Relaxed point defects in CaMg2Pt (Pnma)

Each is one defect in a periodic cell, named by the atoms that it adds and removes. Nearby atoms may have rearranged, and its site needn't be the most stable one. Unless it was free, the lattice is the bulk crystal's, which may come from another functional.

One Pt vacancy (Ca12Mg24Pt11), relaxed in r2SCAN:
47
Lattice="-7.9172 0 5.6645 0 7.9403 5.6645 -7.9172 0 -11.3291" pbc="T T T"
Mg -6.639 0.423 -7.95
Pt -8.88 1.982 -7.839
Mg -10.563 0.453 -6.259
Pt -12.866 1.986 -6.305
Mg -10.564 3.511 -6.267
Ca -8.178 5.948 -6.214
Ca -7.678 1.991 -5.115
Pt -6.94 5.951 -3.487
Ca -11.614 1.996 -3.407
Mg -9.239 4.432 -3.423
Mg -9.244 7.486 -3.43
Ca -3.667 1.987 -3.312
Mg -6.617 0.463 -2.274
Mg -6.621 3.495 -2.268
Mg -14.572 3.56 -2.29
Ca -12.147 5.977 -2.297
Pt -8.96 1.98 -2.194
Mg -10.502 0.42 -0.593
Mg -2.643 0.457 -0.571
Pt -4.957 1.986 -0.645
Mg -10.484 3.549 -0.588
Mg -2.649 3.517 -0.562
Ca -8.158 5.984 -0.547
Ca -7.653 1.972 0.543
Mg -5.272 4.404 0.591
Mg -13.199 4.488 0.578
Pt -10.877 5.931 0.625
Pt -2.974 5.973 0.633
Mg -5.282 7.414 0.605
Mg -13.176 7.505 0.602
Mg -9.218 4.416 2.244
Mg -1.332 4.437 2.237
Pt -6.933 5.935 2.205
Mg -9.246 7.472 2.241
Ca -3.706 1.978 2.292
Mg -6.61 0.461 3.422
Mg -6.603 3.506 3.421
Ca -12.147 5.917 3.372
Ca -4.224 5.962 3.386
Pt -8.91 1.986 3.498
Ca -8.169 5.938 5.112
Ca -7.644 1.986 6.217
Mg -5.269 7.489 6.235
Mg -5.258 4.422 6.259
Pt -2.963 5.954 6.294
Pt -6.928 5.981 7.824
Mg -9.224 7.487 7.912

One Mg vacancy (Ca12Mg23Pt12), relaxed in r2SCAN:
47
Lattice="-7.9172 0 5.6645 0 7.9403 5.6645 -7.9172 0 -11.3291" pbc="T T T"
Pt -9.016 2.029 -7.851
Pt -12.908 1.977 -6.268
Mg -10.622 0.459 -6.25
Mg -10.602 3.496 -6.227
Ca -8.195 5.909 -6.224
Ca -7.637 1.908 -5.2
Pt -6.962 5.846 -3.557
Ca -3.676 2.025 -3.366
Mg -9.254 4.394 -3.438
Mg -9.146 7.505 -3.398
Ca -11.684 1.933 -3.325
Mg -6.606 0.459 -2.259
Mg -6.623 3.489 -2.26
Ca -12.129 5.934 -2.295
Pt -8.921 1.966 -2.216
Mg -14.539 3.428 -2.222
Mg -10.522 0.47 -0.569
Mg -2.64 0.459 -0.579
Pt -4.956 1.984 -0.638
Mg -10.506 3.547 -0.59
Mg -2.649 3.525 -0.593
Ca -8.112 6.077 -0.617
Pt -12.776 2.08 -0.524
Ca -7.639 1.996 0.547
Mg -13.157 4.448 0.596
Mg -5.266 4.443 0.567
Pt -10.865 5.974 0.631
Pt -2.954 5.961 0.627
Mg -13.233 7.46 0.574
Mg -5.198 7.528 0.623
Pt -6.908 5.984 2.148
Mg -1.316 4.429 2.24
Mg -9.203 4.455 2.22
Mg -9.236 7.484 2.234
Ca -3.719 1.989 2.282
Mg -6.613 0.448 3.434
Mg -6.613 3.519 3.428
Ca -4.223 5.947 3.39
Ca -12.199 6.014 3.373
Pt -8.902 1.995 3.479
Ca -8.17 5.953 5.116
Ca -7.654 1.951 6.263
Mg -5.273 4.411 6.273
Pt -2.966 5.951 6.3
Mg -5.267 7.476 6.259
Pt -6.921 5.935 7.865
Mg -9.226 7.486 7.917
